Relaxed structures: Pm-3m Ti3AlN(110) on R-3 BaSnF6(01-12)

3 cells of Ti3AlN(110) on 2 of BaSnF6(01-12), with [1-11] along [2-1-10]; the film is strained by +2.8% and −3.0% in the plane and +0.4% along its normal. The learned potential PET-MAD placed the film on the substrate, for up to three pairs of terminations. DFT then relaxed up to 6 Å on each side of the interface, with the rest of the substrate held and the rest of the film rigid, and the same atoms of each slab alone.

The interface (12 Al, 12 Ba, 72 F, 12 N, 12 Sn and 36 Ti atoms), relaxed in r2SCAN+rVV10:
156
Lattice="0 7.32 0 -9.7594 0 0 0 0 44.8" pbc="T T F"
F -6.445 6.936 6.79
F -1.565 6.936 6.79
F -9.527 1.645 7.783
F -4.647 1.645 7.783
F -9.081 5.898 8.054
F -4.201 5.898 8.054
Sn -5.532 7.311 8.435
Sn -0.653 7.311 8.435
Ba -7.923 3.636 8.735
Ba -3.043 3.636 8.735
F -7.045 1.141 9.103
F -2.166 1.141 9.103
F -6.557 5.864 9.418
F -1.677 5.864 9.418
F -5.565 3.308 9.989
F -0.685 3.308 9.989
F -9.675 0.346 10.262
F -4.796 0.346 10.262
F -8.815 5.145 10.956
F -3.935 5.145 10.956
F -8.221 2.564 11.287
F -3.341 2.564 11.287
Ba -7.311 7.314 11.706
Ba -2.431 7.314 11.706
Sn -4.896 3.664 11.826
Sn -0.016 3.664 11.826
F -6.475 4.735 12.308
F -1.595 4.735 12.308
F -5.834 2.158 12.677
F -0.954 2.158 12.677
F -4.951 6.905 13.16
F -0.071 6.905 13.16
F -9.083 4.075 13.618
F -4.203 4.075 13.618
F -8.2 1.502 14.101
F -3.32 1.502 14.101
F -7.577 6.233 14.461
F -2.698 6.233 14.461
Sn -9.151 0 14.974
Sn -4.272 0 14.974
Ba -6.712 3.66 14.974
Ba -1.832 3.66 14.974
F -5.846 1.087 15.487
F -0.966 1.087 15.487
F -5.223 5.818 15.846
F -0.343 5.818 15.846
F -9.22 3.245 16.329
F -4.34 3.245 16.329
F -8.472 0.415 16.788
F -3.593 0.415 16.788
F -7.589 5.162 17.27
F -2.71 5.162 17.27
F -6.967 2.573 17.63
F -2.087 2.573 17.63
Ba -6.101 0 18.143
Ba -1.221 0 18.143
Sn -8.541 3.66 18.143
Sn -3.661 3.66 18.143
F -5.235 4.747 18.656
F -0.355 4.747 18.656
F -9.492 2.158 19.016
F -4.612 2.158 19.016
F -8.609 6.905 19.499
F -3.729 6.905 19.499
F -7.862 4.075 19.957
F -2.982 4.075 19.957
F -6.992 1.483 20.479
F -2.118 1.484 20.482
F -6.346 6.239 20.839
F -1.468 6.243 20.833
Sn -7.938 7.297 21.313
Sn -3.06 7.297 21.319
Ba -5.477 3.631 21.362
Ba -0.616 3.629 21.364
F -9.52 1.032 21.863
F -4.642 1.036 21.865
F -8.826 5.777 22.192
F -3.96 5.781 22.19
F -7.9 3.198 22.666
F -3.03 3.194 22.689
F -7.32 0.339 23.179
F -2.437 0.334 23.184
F -6.091 5.048 23.627
F -1.225 5.078 23.574
F -5.89 2.425 24.329
F -0.967 2.443 24.282
Ba -4.999 7.312 24.431
Ba -0.099 7.296 24.42
Sn -7.416 3.777 24.592
Sn -2.498 3.789 24.617
F -3.762 1.714 26.092
F -0.482 4.503 26.144
F -7.093 6.775 26.094
F -2.104 6.805 26.22
F -8.789 1.728 26.283
F -5.363 4.425 26.312
Ti -4.515 3.049 27.611
Ti -9.534 3.18 27.623
Ti -7.79 0.625 27.7
Ti -2.969 0.686 27.692
Ti -6.282 5.595 27.704
Ti -1.291 5.555 27.711
Al -7.033 3.107 29.023
Al -0.52 0.655 29.077
N -3.776 1.89 29.062
Ti -2.149 3.117 29.133
N -0.509 4.331 29.075
Al -3.767 5.572 29.053
N -7.031 6.775 29.117
Ti -5.399 0.675 29.177
Ti -8.648 5.546 29.219
Ti -9.481 3.072 30.505
Ti -4.583 3.148 30.485
Ti -7.841 0.662 30.559
Ti -2.945 0.716 30.556
Ti -1.349 5.508 30.559
Ti -6.194 5.58 30.562
Ti -0.507 0.65 32.021
Al -5.393 0.683 31.987
N -8.653 1.896 31.984
Ti -7.027 3.117 31.98
Al -2.146 3.108 31.978
N -5.391 4.322 31.978
Al -8.65 5.54 31.995
Ti -3.777 5.564 32.017
N -2.145 6.771 31.973
Ti -7.838 0.661 33.44
Ti -2.952 0.67 33.445
Ti -9.458 3.11 33.445
Ti -4.585 3.101 33.44
Ti -6.205 5.549 33.445
Ti -1.332 5.541 33.44
Ti -5.392 0.665 34.847
Ti -2.139 3.105 34.847
Ti -8.645 5.545 34.847
Al -0.515 0.669 34.905
N -3.769 1.889 34.905
Al -7.022 3.109 34.905
N -0.515 4.329 34.905
Al -3.768 5.549 34.905
N -7.022 6.769 34.905
Ti -7.826 0.608 36.43
Ti -2.958 0.723 36.428
Ti -4.573 3.048 36.43
Ti -9.464 3.163 36.428
Ti -1.32 5.488 36.43
Ti -6.211 5.603 36.428
Al -5.393 0.67 37.675
N -8.653 1.884 37.711
Al -2.14 3.111 37.675
N -5.4 4.324 37.711
Al -8.646 5.55 37.675
N -2.147 6.764 37.711
Ti -0.515 0.666 37.912
Ti -7.022 3.106 37.912
Ti -3.769 5.546 37.912

The strained slab of Pm-3m Ti3AlN(110) alone (12 Al, 12 N and 36 Ti atoms), relaxed in r2SCAN+rVV10:
60
Lattice="0 7.32 0 -9.7594 0 0 0 0 24" pbc="T T F"
Ti -7.771 0.697 6.938
Ti -2.967 0.666 6.945
Ti -9.473 3.106 6.945
Ti -4.518 3.138 6.938
Ti -6.22 5.545 6.945
Ti -1.264 5.577 6.938
Al -0.49 0.684 8.189
Al -6.997 3.124 8.189
Al -3.743 5.564 8.189
N -3.744 1.905 8.262
N -0.491 4.345 8.262
N -6.998 6.785 8.262
Ti -5.37 0.684 8.397
Ti -2.117 3.124 8.397
Ti -8.623 5.564 8.397
Ti -7.811 0.684 9.73
Ti -2.932 0.693 9.735
Ti -9.438 3.133 9.735
Ti -4.558 3.124 9.73
Ti -6.185 5.573 9.735
Ti -1.304 5.564 9.73
Al -5.371 0.687 11.179
Ti -0.491 0.687 11.206
N -8.624 1.907 11.175
Ti -6.997 3.127 11.206
Al -2.117 3.127 11.179
N -5.371 4.347 11.175
Al -8.624 5.567 11.179
Ti -3.744 5.567 11.206
N -2.118 6.787 11.175
Ti -7.812 0.681 12.638
Ti -2.926 0.69 12.642
Ti -9.432 3.13 12.642
Ti -4.559 3.121 12.638
Ti -6.179 5.569 12.642
Ti -1.306 5.561 12.638
Ti -5.366 0.685 14.045
Ti -2.113 3.125 14.045
Ti -8.619 5.565 14.045
Al -0.489 0.689 14.103
N -3.743 1.909 14.102
Al -6.996 3.129 14.103
N -0.49 4.349 14.102
Al -3.742 5.569 14.103
N -6.996 6.789 14.102
Ti -7.8 0.628 15.628
Ti -2.932 0.743 15.626
Ti -4.547 3.068 15.628
Ti -9.438 3.183 15.626
Ti -1.294 5.508 15.628
Ti -6.185 5.623 15.626
Al -5.367 0.691 16.873
N -8.627 1.904 16.908
Al -2.114 3.131 16.873
N -5.374 4.344 16.908
Al -8.62 5.571 16.873
N -2.121 6.784 16.908
Ti -0.489 0.686 17.11
Ti -6.996 3.126 17.11
Ti -3.743 5.566 17.11

The interface (12 Al, 12 Ba, 72 F, 12 N, 12 Sn and 36 Ti atoms), relaxed in r2SCAN+rVV10:
156
Lattice="0 7.32 0 -9.7594 0 0 0 0 46.08" pbc="T T F"
F -6.445 6.936 7.134
F -1.565 6.936 7.134
F -9.527 1.645 8.127
F -4.647 1.645 8.127
F -9.081 5.898 8.398
F -4.201 5.898 8.398
Sn -5.532 7.311 8.779
Sn -0.653 7.311 8.779
Ba -7.923 3.636 9.078
Ba -3.043 3.636 9.078
F -7.045 1.141 9.446
F -2.166 1.141 9.446
F -6.557 5.864 9.762
F -1.677 5.864 9.762
F -5.565 3.308 10.332
F -0.685 3.308 10.332
F -9.675 0.346 10.606
F -4.796 0.346 10.606
F -8.815 5.145 11.3
F -3.935 5.145 11.3
F -8.221 2.564 11.631
F -3.341 2.564 11.631
Ba -7.311 7.314 12.05
Ba -2.431 7.314 12.05
Sn -4.896 3.664 12.17
Sn -0.016 3.664 12.17
F -6.475 4.735 12.652
F -1.595 4.735 12.652
F -5.834 2.158 13.021
F -0.954 2.158 13.021
F -4.951 6.905 13.504
F -0.071 6.905 13.504
F -9.083 4.075 13.962
F -4.203 4.075 13.962
F -8.2 1.502 14.445
F -3.32 1.502 14.445
F -7.577 6.233 14.804
F -2.698 6.233 14.804
Sn -9.151 0 15.318
Sn -4.272 0 15.318
Ba -6.712 3.66 15.318
Ba -1.832 3.66 15.318
F -5.846 1.087 15.831
F -0.966 1.087 15.831
F -5.223 5.818 16.19
F -0.343 5.818 16.19
F -9.22 3.245 16.673
F -4.34 3.245 16.673
F -8.472 0.415 17.131
F -3.593 0.415 17.131
F -7.589 5.162 17.614
F -2.71 5.162 17.614
F -6.967 2.573 17.974
F -2.087 2.573 17.974
Ba -6.101 0 18.487
Ba -1.221 0 18.487
Sn -8.541 3.66 18.487
Sn -3.661 3.66 18.487
F -5.235 4.747 19
F -0.355 4.747 19
F -9.492 2.158 19.359
F -4.612 2.158 19.359
F -8.609 6.905 19.842
F -3.729 6.905 19.842
F -7.862 4.075 20.3
F -2.982 4.075 20.3
F -6.969 1.51 20.751
F -2.116 1.469 20.805
F -6.328 6.247 21.123
F -1.514 6.233 21.273
Sn -7.891 0.01 21.62
Sn -3.105 0.005 21.671
Ba -5.478 3.665 21.715
Ba -0.595 3.653 21.7
F -9.479 1.079 22.113
F -4.678 1.071 22.186
F -8.836 5.833 22.511
F -4.01 5.839 22.604
F -2.954 3.228 22.905
F -7.921 3.25 23.044
F -7.241 0.447 23.433
F -2.478 0.459 23.513
F -6.343 5.25 23.956
F -1.39 5.016 24.165
F -5.643 2.64 24.372
F -0.709 2.487 24.474
Ba -0.063 7.297 24.605
Ba -5.01 0.054 24.903
Sn -2.49 3.439 24.913
Sn -7.31 3.719 24.947
F -7.651 0.994 26.053
F -2.132 7.082 26.221
F -5.07 4.979 26.29
F -1.433 4.373 26.937
F -9.151 6.065 26.907
F -5.15 1.92 27.059
Ti -4.692 3.84 27.803
Ti -1.335 6.262 27.797
Ti -7.768 1.542 27.904
Ti -2.05 3.873 28.827
Ti -8.578 6.213 28.857
N -6.983 0.199 28.997
Ti -5.266 1.396 29.126
N -3.643 2.692 29.064
Al -0.378 1.311 29.171
Al -6.941 3.778 29.247
N -0.455 5.116 29.221
Al -3.668 6.185 29.224
Ti -6.166 6.208 30.334
Ti -2.821 1.393 30.371
Ti -9.388 3.728 30.386
Ti -7.756 1.301 30.703
Ti -4.494 3.827 30.653
Ti -1.258 6.29 30.673
N -2.151 0.303 31.987
Al -5.34 1.474 31.975
N -8.636 2.715 31.986
Al -2.095 3.915 31.998
N -5.4 5.182 31.973
Al -8.6 6.335 31.994
Ti -3.752 6.366 32.019
Ti -0.473 1.456 32.055
Ti -6.982 3.902 32.051
Ti -7.823 1.533 33.451
Ti -2.944 1.532 33.451
Ti -9.45 3.972 33.451
Ti -4.57 3.973 33.451
Ti -6.197 6.412 33.451
Ti -1.317 6.413 33.451
N -7.022 0.294 34.911
Ti -5.373 1.484 34.865
Al -0.464 1.479 34.901
N -3.769 2.734 34.911
Al -6.97 3.919 34.901
Ti -2.12 3.924 34.865
N -0.515 5.174 34.911
Ti -8.626 6.364 34.865
Al -3.717 6.359 34.901
Ti -2.875 1.397 36.246
Ti -9.381 3.837 36.246
Ti -6.128 6.277 36.246
Ti -7.756 1.37 36.525
Ti -4.503 3.81 36.525
Ti -1.25 6.25 36.525
Al -5.305 1.36 37.684
Al -2.052 3.8 37.684
Al -8.558 6.24 37.684
Ti -0.426 1.411 37.775
Ti -6.932 3.851 37.775
Ti -3.679 6.291 37.775
N -2.081 0.225 37.884
N -8.587 2.665 37.884
N -5.334 5.105 37.884
Ti -2.961 1.56 38.906
Ti -9.467 4 38.906
Ti -6.214 6.44 38.906

The strained slab of Pm-3m Ti3AlN(110) alone (12 Al, 12 N and 36 Ti atoms), relaxed in r2SCAN+rVV10:
60
Lattice="0 7.32 0 -9.7594 0 0 0 0 24" pbc="T T F"
Ti -7.771 1.524 6.519
Ti -4.518 3.964 6.519
Ti -1.265 6.404 6.519
N -6.902 0.185 7.532
N -3.649 2.625 7.532
N -0.396 5.065 7.533
Al -0.352 1.325 7.74
Ti -5.247 1.38 7.695
Al -6.859 3.765 7.74
Ti -1.993 3.819 7.694
Al -3.605 6.205 7.74
Ti -8.499 6.259 7.694
Ti -2.817 1.367 8.919
Ti -9.324 3.807 8.919
Ti -6.07 6.247 8.919
Ti -7.693 1.369 9.202
Ti -4.439 3.81 9.201
Ti -1.187 6.25 9.202
N -2.085 0.293 10.521
Al -5.297 1.471 10.519
N -8.591 2.733 10.521
Al -2.043 3.91 10.519
N -5.338 5.173 10.521
Al -8.55 6.35 10.519
Ti -0.444 1.494 10.575
Ti -6.95 3.934 10.575
Ti -3.697 6.374 10.575
Ti -7.777 1.551 12
Ti -2.898 1.55 12
Ti -9.404 3.99 12
Ti -4.524 3.991 12
Ti -6.151 6.43 12
Ti -1.271 6.431 12
Ti -5.326 1.502 13.414
Al -0.417 1.496 13.45
Al -6.923 3.937 13.45
Ti -2.073 3.942 13.414
Ti -8.579 6.382 13.414
Al -3.67 6.376 13.45
N -6.975 0.311 13.46
N -3.722 2.751 13.46
N -0.469 5.191 13.46
Ti -2.829 1.415 14.794
Ti -9.335 3.855 14.794
Ti -6.082 6.294 14.794
Ti -7.71 1.388 15.073
Ti -4.457 3.828 15.073
Ti -1.204 6.268 15.073
Al -5.259 1.378 16.232
Al -2.006 3.818 16.232
Al -8.512 6.258 16.232
Ti -0.379 1.429 16.323
Ti -6.885 3.869 16.323
Ti -3.632 6.309 16.323
N -2.035 0.243 16.432
N -8.541 2.683 16.432
N -5.288 5.123 16.432
Ti -2.915 1.578 17.454
Ti -9.421 4.018 17.454
Ti -6.168 6.458 17.454
